Relaxed structures from a DFT study of S substituting for Ni at the Σ7 (321)[-111] symmetric tilt grain boundary in CsCl-type NiAl

They can include metastable forms and reference structures, such as a clean host or a free molecule. Learned potentials proposed many of the starting structures, and made any amorphous part.

A slab (Al102Ni101S), relaxed in r2SCAN with the first 30 atoms held:
204
Lattice="8.267 -6.1864 0 6.6136 6.1864 0 0 0 38.38" pbc="T T F"
Al 2.469 1.008 17.353
Al 7.429 1.008 17.353
Al 12.389 1.008 17.353
Ni 3.372 -1.266 17.664
Ni 8.333 -1.266 17.664
Ni 13.293 -1.266 17.664
Al 5.861 -1.213 17.665
Al 10.822 -1.213 17.665
Al 7.515 4.973 17.665
Ni 8.164 -5.253 17.869
Ni 4.858 0.933 17.869
Ni 9.818 0.933 17.869
Al 9.157 -3.253 18.703
Ni 6.627 -3.219 18.742
Al 5.85 2.933 18.703
Al 10.81 2.933 18.703
Ni 3.32 2.967 18.742
Ni 8.281 2.967 18.742
Ni 4.914 -1.077 19.807
Ni 9.875 -1.077 19.807
Al 2.439 -1.022 19.806
Al 7.399 -1.022 19.806
Al 12.36 -1.022 19.806
Ni 6.568 5.109 19.807
Al 7.417 -4.951 20.29
Al 4.11 1.235 20.29
Al 9.071 1.235 20.29
Ni 1.628 1.28 20.394
Ni 6.588 1.28 20.394
Ni 11.548 1.28 20.394
S 7.073 -0.752 5.308
Al 12.505 0.932 6.494
Al 7.638 1.043 6.514
Al 2.507 0.931 6.563
Ni 8.284 -5.309 6.666
Ni 10.044 0.891 6.659
Al 10.875 -1.276 7.125
Al 5.793 -1.226 7.124
Al 7.499 4.914 7.115
Ni 8.37 -1.207 7.229
Ni 13.319 -1.206 7.341
Ni 3.321 -1.227 7.352
Al 9.167 -3.436 7.848
Al 10.851 2.764 7.828
Al 5.837 2.745 7.883
Ni 8.371 2.768 7.931
Ni 6.719 -3.445 7.985
Ni 3.389 2.784 7.984
Al 4.25 0.571 8.635
Ni 6.7 0.575 8.747
Al 9.181 0.528 8.773
Ni 11.658 0.548 8.792
Al 14.139 0.529 8.813
Ni 1.733 0.551 8.817
Ni 5.056 -1.674 9.435
Ni 9.979 -1.688 9.423
Al 2.556 -1.681 9.516
Al 7.521 -1.675 9.461
Al 12.48 -1.672 9.519
Ni 6.71 4.476 9.488
Al 5.886 -3.87 10.249
Al 2.576 2.321 10.247
Ni 10.035 2.303 10.23
Ni 8.376 -3.875 10.285
Ni 5.062 2.294 10.26
Al 7.542 2.307 10.254
Ni 3.408 0.094 10.975
Al 5.869 0.083 11.013
Ni 8.34 0.078 11.008
Al 10.824 0.078 11.033
Al 0.91 0.082 11.052
Ni 13.305 0.087 11.055
Al 4.229 -2.11 11.783
Ni 6.707 -2.123 11.771
Al 9.189 -2.106 11.793
Ni 11.672 -2.132 11.8
Al 5.878 4.066 11.807
Ni 8.355 4.056 11.789
Ni 6.688 1.863 12.549
Al 9.179 1.854 12.546
Ni 11.648 1.874 12.545
Al 7.524 -4.323 12.568
Ni 9.998 -4.307 12.55
Al 4.219 1.852 12.555
Al 2.599 -0.353 13.274
Al 7.554 -0.358 13.285
Al 12.51 -0.357 13.301
Ni 5.086 -0.339 13.325
Ni 10.041 -0.335 13.332
Ni 6.733 5.852 13.341
Al 5.883 -2.555 14.075
Ni 8.364 -2.593 14.133
Al 10.843 -2.553 14.086
Ni 5.056 3.583 14.139
Al 7.536 3.628 14.081
Ni 10.017 3.59 14.115
Ni 6.634 -4.758 14.842
Ni 3.324 1.427 14.827
Ni 8.283 1.427 14.831
Al 9.156 -4.793 14.9
Al 5.847 1.387 14.898
Al 10.807 1.395 14.892
Ni 1.854 -0.788 15.535
Ni 6.815 -0.791 15.541
Ni 11.776 -0.786 15.548
Al 4.275 -0.729 15.57
Al 9.237 -0.723 15.576
Al 5.932 5.46 15.578
Ni 5.024 -3.036 16.344
Ni 9.983 -3.036 16.347
Ni 6.675 3.149 16.345
Al 7.507 -3.147 16.43
Al 4.199 3.033 16.43
Al 9.16 3.039 16.425
Al 4.008 -2.751 21.327
Ni 6.446 -2.78 21.261
Al 8.969 -2.751 21.327
Ni 11.406 -2.78 21.26
Al 5.662 3.436 21.327
Ni 8.099 3.406 21.26
Al 0.785 -0.503 21.992
Ni 3.281 -0.479 21.967
Al 5.745 -0.502 21.992
Ni 8.241 -0.479 21.967
Al 10.706 -0.503 21.992
Ni 13.202 -0.479 21.967
Ni 8.154 -4.515 22.727
Ni 4.847 1.671 22.727
Ni 9.807 1.671 22.727
Al 2.382 1.668 22.752
Al 7.342 1.668 22.752
Al 12.302 1.668 22.752
Ni 4.891 -2.286 23.543
Al 7.354 -2.288 23.516
Ni 9.852 -2.286 23.544
Al 12.314 -2.288 23.515
Ni 6.545 3.9 23.543
Al 9.008 3.898 23.515
Ni 1.59 -0.088 24.286
Al 4.061 -0.08 24.293
Ni 6.551 -0.088 24.285
Al 9.021 -0.08 24.293
Ni 11.51 -0.088 24.286
Al 13.982 -0.08 24.293
Al 9.001 -4.068 25.035
Al 5.694 2.118 25.035
Al 10.654 2.118 25.035
Ni 6.523 -4.063 25.051
Ni 3.217 2.123 25.051
Ni 8.177 2.123 25.051
Ni 3.231 -1.85 25.814
Al 5.712 -1.847 25.831
Ni 8.192 -1.85 25.814
Al 10.672 -1.847 25.832
Ni 4.885 4.337 25.814
Al 7.366 4.34 25.832
Ni 8.176 -5.825 26.602
Al 2.396 0.36 26.587
Ni 4.87 0.362 26.602
Al 7.357 0.36 26.587
Ni 9.83 0.362 26.602
Al 12.317 0.36 26.587
Ni 4.846 -3.622 27.323
Al 7.337 -3.621 27.339
Ni 9.806 -3.622 27.323
Al 4.03 2.565 27.339
Ni 6.5 2.565 27.323
Al 8.99 2.565 27.339
Al 4.062 -1.402 28.135
Ni 6.554 -1.397 28.135
Al 9.022 -1.402 28.135
Ni 11.515 -1.397 28.135
Al 5.715 4.785 28.135
Ni 8.208 4.789 28.135
Al 9.005 -5.382 28.884
Ni 3.229 0.773 28.905
Al 5.698 0.804 28.884
Ni 8.189 0.773 28.905
Al 10.658 0.804 28.884
Ni 13.15 0.773 28.905
Al 5.678 -3.171 29.575
Ni 8.151 -3.157 29.597
Al 10.638 -3.171 29.575
Ni 4.844 3.03 29.598
Al 7.331 3.015 29.575
Ni 9.805 3.03 29.597
Ni 4.91 -0.94 30.438
Ni 9.871 -0.94 30.438
Ni 6.564 5.247 30.437
Al 2.4 -0.943 30.556
Al 7.36 -0.943 30.556
Al 12.32 -0.943 30.556
Ni 1.573 1.298 31.057
Ni 6.534 1.298 31.057
Ni 11.494 1.298 31.057
Al 7.366 -4.97 31.258
Al 4.059 1.216 31.258
Al 9.019 1.216 31.258
Ni 6.456 -2.831 31.721
Ni 11.417 -2.831 31.721
Ni 8.11 3.356 31.721
Al 4.022 -2.768 31.886
Al 8.982 -2.768 31.886
Al 5.676 3.419 31.886

A slab (Al102Ni101S), relaxed in r2SCAN with the first 30 atoms held:
204
Lattice="8.267 -6.1864 0 6.6136 6.1864 0 0 0 38.38" pbc="T T F"
Al 2.469 1.008 17.353
Al 7.429 1.008 17.353
Al 12.389 1.008 17.353
Ni 3.372 -1.266 17.664
Ni 8.333 -1.266 17.664
Ni 13.293 -1.266 17.664
Al 5.861 -1.213 17.665
Al 10.822 -1.213 17.665
Al 7.515 4.973 17.665
Ni 8.164 -5.253 17.869
Ni 4.858 0.933 17.869
Ni 9.818 0.933 17.869
Al 9.157 -3.253 18.703
Ni 6.627 -3.219 18.742
Al 5.85 2.933 18.703
Al 10.81 2.933 18.703
Ni 3.32 2.967 18.742
Ni 8.281 2.967 18.742
Ni 4.914 -1.077 19.807
Ni 9.875 -1.077 19.807
Al 2.439 -1.022 19.806
Al 7.399 -1.022 19.806
Al 12.36 -1.022 19.806
Ni 6.568 5.109 19.807
Al 7.417 -4.951 20.29
Al 4.11 1.235 20.29
Al 9.071 1.235 20.29
Ni 1.628 1.28 20.394
Ni 6.588 1.28 20.394
Ni 11.548 1.28 20.394
Al 2.547 0.943 6.488
Al 7.507 0.943 6.489
Al 12.467 0.943 6.489
Ni 8.288 -5.303 6.647
Ni 4.981 0.883 6.647
Ni 9.942 0.883 6.647
Al 5.889 -1.257 7.115
Al 10.849 -1.258 7.115
Al 7.542 4.929 7.115
Ni 3.404 -1.179 7.312
Ni 8.364 -1.179 7.312
Ni 13.324 -1.179 7.312
Al 9.19 -3.422 7.821
Al 5.883 2.764 7.821
Al 10.843 2.764 7.821
Ni 6.74 -3.413 7.938
Ni 3.434 2.773 7.938
Ni 8.394 2.773 7.938
Al 4.209 0.541 8.792
Al 9.169 0.541 8.792
Al 14.129 0.54 8.791
Ni 1.72 0.553 8.776
Ni 6.681 0.553 8.776
Ni 11.641 0.553 8.776
Al 2.572 -1.677 9.488
Ni 5.06 -1.708 9.464
Al 7.532 -1.677 9.488
Ni 10.02 -1.708 9.464
Al 12.492 -1.677 9.488
Ni 6.713 4.478 9.464
Al 5.896 -3.88 10.235
Al 2.589 2.306 10.235
Al 7.55 2.306 10.235
Ni 8.391 -3.879 10.258
Ni 5.084 2.307 10.258
Ni 10.044 2.308 10.258
Al 0.908 0.08 11.031
Ni 3.385 0.081 11.032
Al 5.868 0.08 11.031
Ni 8.345 0.081 11.032
Al 10.828 0.08 11.031
Ni 13.306 0.081 11.032
Al 4.229 -2.114 11.799
Ni 6.705 -2.129 11.773
Al 9.189 -2.114 11.799
Ni 11.665 -2.129 11.773
Al 5.882 4.072 11.799
Ni 8.358 4.057 11.773
Ni 9.999 -4.316 12.544
Ni 6.693 1.87 12.544
Ni 11.653 1.87 12.544
Al 7.527 -4.33 12.554
Al 4.22 1.856 12.554
Al 9.181 1.856 12.554
Al 2.592 -0.36 13.29
Al 7.552 -0.36 13.29
Al 12.512 -0.36 13.29
Ni 5.08 -0.336 13.336
Ni 10.04 -0.337 13.336
Ni 6.733 5.85 13.336
Al 5.885 -2.558 14.079
Ni 8.365 -2.602 14.127
Al 10.845 -2.558 14.078
Ni 5.058 3.585 14.127
Al 7.538 3.629 14.079
Ni 10.018 3.585 14.127
Ni 6.634 -4.76 14.834
Ni 3.327 1.427 14.835
Ni 8.287 1.427 14.834
Al 9.156 -4.796 14.897
Al 5.85 1.391 14.897
Al 10.81 1.391 14.897
Ni 1.854 -0.791 15.54
Ni 6.814 -0.79 15.54
Ni 11.774 -0.791 15.539
Al 4.277 -0.729 15.575
Al 9.237 -0.729 15.575
Al 5.93 5.457 15.575
Ni 5.027 -3.039 16.346
Ni 9.987 -3.038 16.346
Ni 6.68 3.148 16.347
Al 7.508 -3.149 16.428
Al 4.201 3.038 16.428
Al 9.162 3.037 16.428
Al 4.007 -2.751 21.327
Ni 6.445 -2.782 21.257
Al 8.966 -2.752 21.324
Ni 11.403 -2.782 21.26
Al 5.661 3.436 21.327
Ni 8.098 3.408 21.263
Al 0.785 -0.502 21.995
Ni 3.283 -0.481 21.967
Al 5.746 -0.504 21.992
Ni 8.241 -0.48 21.964
Al 10.705 -0.502 21.99
Ni 13.202 -0.476 21.968
Ni 8.154 -4.515 22.73
Ni 4.846 1.667 22.723
Ni 9.806 1.672 22.729
Al 2.381 1.665 22.752
Al 7.34 1.667 22.751
Al 12.302 1.67 22.752
Ni 4.889 -2.284 23.543
Al 7.352 -2.287 23.511
Ni 9.848 -2.291 23.538
Al 12.311 -2.291 23.509
Ni 6.541 3.901 23.545
Al 9.005 3.9 23.519
Ni 1.589 -0.084 24.294
Al 4.059 -0.081 24.298
Ni 6.547 -0.091 24.289
Al 9.019 -0.082 24.288
Ni 11.51 -0.088 24.282
Al 13.983 -0.075 24.299
Al 9.001 -4.069 25.043
Ni 3.214 2.119 25.049
Al 5.691 2.112 25.032
Ni 8.177 2.117 25.049
Al 10.653 2.122 25.036
Ni 6.524 -4.054 25.051
Ni 8.189 -1.853 25.802
Al 10.662 -1.855 25.82
Ni 3.226 -1.845 25.821
Al 5.708 -1.845 25.84
Ni 4.876 4.333 25.795
Al 7.361 4.34 25.831
Ni 8.188 -5.816 26.627
Al 2.397 0.364 26.603
Ni 4.865 0.357 26.619
Al 7.353 0.353 26.588
Ni 9.826 0.359 26.59
Al 12.318 0.367 26.573
Ni 4.841 -3.619 27.328
Al 7.336 -3.611 27.343
Ni 9.801 -3.628 27.345
Al 4.028 2.566 27.337
Ni 6.489 2.554 27.313
Al 8.983 2.563 27.335
Al 4.052 -1.402 28.149
Al 9.015 -1.403 28.124
Ni 11.496 -1.396 28.087
Al 5.697 4.771 28.102
Ni 8.189 4.8 28.133
Ni 6.549 -1.398 28.162
Ni 3.255 0.796 28.936
Al 5.704 0.805 28.887
Ni 8.181 0.753 28.912
Al 10.652 0.792 28.878
Ni 13.166 0.781 28.87
Al 9.038 -5.358 28.974
Al 5.66 -3.163 29.584
Al 10.646 -3.164 29.586
Ni 8.151 -3.133 29.614
Ni 4.824 3.018 29.624
Al 7.327 2.992 29.556
Ni 9.793 3.008 29.583
Ni 9.834 -0.984 30.442
Ni 6.522 5.199 30.35
Al 2.359 -0.94 30.499
Ni 4.871 -0.889 30.492
Al 12.306 -0.913 30.463
Al 7.334 -0.946 30.586
Ni 11.465 1.294 31.048
Ni 6.514 1.303 31.073
Al 7.319 -5.032 31.201
Al 9.007 1.207 31.261
Al 4.011 1.256 31.295
Ni 6.499 -2.888 31.726
Ni 11.527 -2.705 31.742
Ni 8.13 3.368 31.692
Al 9.023 -2.91 31.858
Al 4.028 -2.757 31.867
Al 5.737 3.466 31.869
S 2.302 1.922 32.938

A slab (Al102Ni101S), relaxed in r2SCAN with the first 30 atoms held:
204
Lattice="8.267 -6.1864 0 6.6136 6.1864 0 0 0 38.38" pbc="T T F"
Al 2.469 1.008 17.353
Al 7.429 1.008 17.353
Al 12.389 1.008 17.353
Ni 3.372 -1.266 17.664
Ni 8.333 -1.266 17.664
Ni 13.293 -1.266 17.664
Al 5.861 -1.213 17.665
Al 10.822 -1.213 17.665
Al 7.515 4.973 17.665
Ni 8.164 -5.253 17.869
Ni 4.858 0.933 17.869
Ni 9.818 0.933 17.869
Al 9.157 -3.253 18.703
Ni 6.627 -3.219 18.742
Al 5.85 2.933 18.703
Al 10.81 2.933 18.703
Ni 3.32 2.967 18.742
Ni 8.281 2.967 18.742
Ni 4.914 -1.077 19.807
Ni 9.875 -1.077 19.807
Al 2.439 -1.022 19.806
Al 7.399 -1.022 19.806
Al 12.36 -1.022 19.806
Ni 6.568 5.109 19.807
Al 7.417 -4.951 20.29
Al 4.11 1.235 20.29
Al 9.071 1.235 20.29
Ni 1.628 1.28 20.394
Ni 6.588 1.28 20.394
Ni 11.548 1.28 20.394
Al 2.546 0.943 6.488
Al 7.507 0.943 6.488
Al 12.467 0.943 6.488
Ni 8.288 -5.304 6.647
Ni 4.981 0.883 6.647
Ni 9.941 0.883 6.647
Al 5.889 -1.258 7.114
Al 10.849 -1.258 7.114
Al 7.542 4.929 7.114
Ni 3.403 -1.179 7.312
Ni 8.363 -1.179 7.312
Ni 13.324 -1.179 7.312
Al 9.189 -3.422 7.82
Al 5.882 2.764 7.82
Al 10.843 2.764 7.82
Ni 6.74 -3.413 7.937
Ni 3.433 2.773 7.937
Ni 8.393 2.773 7.937
Al 4.209 0.54 8.791
Al 9.169 0.54 8.791
Al 14.129 0.54 8.791
Ni 1.72 0.553 8.776
Ni 6.68 0.553 8.776
Ni 11.64 0.553 8.776
Al 2.571 -1.677 9.488
Ni 5.059 -1.708 9.463
Al 7.531 -1.677 9.488
Ni 10.02 -1.708 9.463
Al 12.491 -1.677 9.488
Ni 6.713 4.478 9.463
Al 5.896 -3.88 10.235
Al 2.589 2.306 10.235
Al 7.549 2.306 10.235
Ni 8.39 -3.879 10.258
Ni 5.084 2.307 10.258
Ni 10.044 2.307 10.258
Al 0.907 0.08 11.031
Ni 3.385 0.081 11.032
Al 5.867 0.08 11.031
Ni 8.345 0.081 11.032
Al 10.828 0.08 11.031
Ni 13.305 0.081 11.031
Al 4.228 -2.114 11.799
Ni 6.705 -2.129 11.773
Al 9.189 -2.114 11.799
Ni 11.665 -2.129 11.773
Al 5.882 4.072 11.799
Ni 8.358 4.057 11.773
Ni 9.999 -4.316 12.544
Ni 6.692 1.87 12.544
Ni 11.652 1.87 12.544
Al 7.527 -4.33 12.554
Al 4.22 1.856 12.554
Al 9.18 1.856 12.553
Al 2.592 -0.36 13.29
Al 7.552 -0.36 13.29
Al 12.512 -0.36 13.29
Ni 5.079 -0.337 13.335
Ni 10.04 -0.336 13.335
Ni 6.733 5.85 13.336
Al 5.885 -2.558 14.078
Ni 8.364 -2.602 14.127
Al 10.845 -2.558 14.078
Ni 5.058 3.584 14.127
Al 7.538 3.629 14.078
Ni 10.018 3.585 14.127
Ni 6.634 -4.76 14.834
Ni 3.327 1.426 14.835
Ni 8.287 1.426 14.834
Al 9.156 -4.796 14.897
Al 5.85 1.391 14.897
Al 10.81 1.391 14.897
Ni 1.854 -0.791 15.54
Ni 6.814 -0.791 15.54
Ni 11.774 -0.791 15.54
Al 4.277 -0.73 15.575
Al 9.237 -0.73 15.575
Al 5.93 5.457 15.575
Ni 5.026 -3.039 16.346
Ni 9.987 -3.038 16.346
Ni 6.68 3.148 16.346
Al 7.508 -3.149 16.428
Al 4.201 3.037 16.428
Al 9.162 3.037 16.428
Al 4.007 -2.751 21.327
Ni 6.445 -2.78 21.26
Al 8.967 -2.75 21.327
Ni 11.406 -2.78 21.261
Al 5.662 3.437 21.329
Ni 8.1 3.406 21.26
Al 0.783 -0.502 21.994
Ni 3.28 -0.478 21.968
Al 5.745 -0.501 21.991
Ni 8.24 -0.477 21.969
Al 10.704 -0.501 21.99
Ni 13.201 -0.478 21.965
Ni 8.152 -4.514 22.731
Ni 4.845 1.672 22.726
Ni 9.805 1.673 22.729
Al 12.301 1.669 22.749
Al 2.38 1.67 22.751
Al 7.339 1.672 22.753
Ni 4.89 -2.288 23.541
Al 7.354 -2.284 23.515
Ni 9.85 -2.282 23.54
Al 12.313 -2.286 23.52
Al 9.004 3.9 23.516
Ni 6.539 3.903 23.55
Ni 1.59 -0.084 24.289
Al 4.06 -0.078 24.293
Ni 6.545 -0.083 24.285
Al 9.018 -0.078 24.297
Ni 11.503 -0.083 24.279
Al 13.977 -0.08 24.294
Ni 6.522 -4.06 25.044
Al 9 -4.062 25.038
Al 5.692 2.121 25.04
Al 10.65 2.119 25.04
Ni 3.213 2.121 25.052
Ni 8.178 2.127 25.051
Ni 3.227 -1.843 25.813
Al 5.707 -1.845 25.826
Ni 8.191 -1.847 25.824
Al 10.667 -1.844 25.825
Ni 4.881 4.337 25.834
Al 7.364 4.345 25.836
Ni 8.171 -5.812 26.598
Al 2.389 0.363 26.594
Ni 4.864 0.355 26.602
Al 7.351 0.363 26.582
Ni 9.821 0.361 26.614
Al 12.312 0.37 26.579
Ni 4.844 -3.614 27.322
Al 7.329 -3.618 27.331
Ni 9.799 -3.608 27.333
Al 4.031 2.56 27.34
Ni 6.51 2.563 27.335
Al 8.995 2.575 27.34
Al 4.05 -1.412 28.147
Ni 6.547 -1.396 28.12
Ni 11.531 -1.392 28.102
Al 5.727 4.793 28.13
Al 9.028 -1.388 28.173
Ni 8.204 4.79 28.153
Al 9.006 -5.384 28.886
Ni 3.222 0.771 28.901
Al 5.682 0.82 28.882
Ni 8.173 0.804 28.889
Al 10.653 0.788 28.89
Ni 13.138 0.788 28.914
Al 5.661 -3.168 29.586
Ni 8.133 -3.185 29.587
Al 10.642 -3.146 29.571
Al 7.321 3.029 29.586
Ni 9.8 2.977 29.629
Ni 4.829 3.053 29.61
Ni 4.879 -0.915 30.433
Al 7.31 -0.942 30.456
Al 12.335 -0.943 30.47
Ni 6.571 5.26 30.457
Al 2.394 -0.928 30.578
Ni 6.562 1.281 31.064
Ni 11.526 1.293 31.125
Ni 1.583 1.359 31.054
Al 9.029 1.148 31.241
Al 7.38 -4.963 31.262
Al 4.058 1.265 31.253
Ni 6.512 -2.781 31.715
Ni 8.156 3.318 31.725
Al 8.977 -2.711 31.847
Ni 11.4 -2.737 31.766
Al 4.057 -2.742 31.882
Al 5.715 3.421 31.881
S 10.639 -0.597 32.22
